Relaxed surfaces of TbLuBr3 (Pbam)

Miller indices refer to the conventional cell with roughly a = 13.2 Å, b = 13.4 Å, c = 3.9 Å. A slab's termination, or an adsorbate's site, needn't be the most stable one. Unless it was free, the lattice is the bulk crystal's, which may come from another functional.

A (221) slab (48 Br, 16 Lu and 16 Tb atoms), relaxed in r2SCAN+rVV10 with the first 27 atoms held:
80
Lattice="15.1584 0 0 3.9259 14.8597 0 0 0 28.9547" pbc="T T F"
Lu 16.072 3.92 12.45
Tb 4.47 4.036 12.354
Lu 4.43 0.553 13.092
Tb 0.874 0.437 13.188
Br 13.593 4.549 13.631
Br 14.927 7.958 13.711
Br 13.154 0.478 13.812
Tb 12.049 7.435 14.052
Br 16.451 11.742 14.104
Br 10.086 5.242 14.163
Br 2.507 5.264 14.174
Lu 8.492 7.428 14.203
Lu 13.972 10.42 14.31
Br 4.8 12.585 14.338
Br 12.379 12.607 14.349
Br 6.014 6.106 14.409
Tb 10.416 10.414 14.461
Br 5.384 2.511 14.701
Br 7.538 9.89 14.802
Br 8.872 13.3 14.882
Tb 2.507 2.552 15.324
Lu 14.109 2.436 15.42
Lu 6.393 13.929 16.063
Tb 17.995 13.813 16.159
Br 11.63 3.065 16.601
Br 12.964 6.475 16.681
Br 15.117 13.854 16.782
Br 3.045 11.389 6.884
Br 12.239 0.253 7.505
Br 2.067 3.561 7.819
Br 2.368 7.631 7.796
Br 5.049 14.7 8.112
Br 13.966 8.163 8.232
Tb 15.955 10.284 8.187
Br 4.813 0.836 8.322
Br 9.988 9.014 8.424
Lu 12.388 10.334 8.436
Tb 14.174 13.411 8.581
Lu 17.939 13.438 8.559
Br 8.715 1.224 8.766
Br 11.348 12.771 8.886
Lu 2.682 5.485 9.542
Tb 2.833 1.938 10.071
Lu 6.405 1.866 10.192
Br 15.432 6.032 10.7
Br 15.103 1.955 10.846
Br 16.861 9.448 10.811
Br 4.446 6.666 11.129
Tb 13.976 8.892 11.129
Br 11.995 6.715 11.21
Lu 10.372 8.875 11.218
Br 18.394 13.141 11.203
Br 6.75 14.103 11.347
Lu 15.856 11.887 11.363
Br 14.314 14.105 11.385
Br 7.947 7.657 11.492
Tb 12.343 11.873 11.535
Br 7.285 3.954 11.573
Br 9.476 11.352 11.854
Br 10.84 14.716 11.973
Lu 6.472 5.906 17.045
Tb 10.081 5.947 17.007
Br 15.712 3.839 17.141
Lu 11.957 8.933 17.154
Br 14.407 10.274 17.321
Br 2.947 10.996 17.322
Tb 8.433 8.907 17.424
Br 10.382 11.11 17.385
Br 4.17 4.638 17.47
Br 3.474 1.02 17.686
Br 8.174 4.014 17.87
Br 6.814 11.774 17.973
Lu 12.54 0.827 18.338
Tb 0.628 1.163 18.282
Br 5.921 8.098 18.481
Lu 4.298 12.816 18.893
Tb 16.138 12.335 18.959
Br 13.789 2.514 20.183
Br 5.518 14.539 20.752
Tb 17.756 14.527 21.023
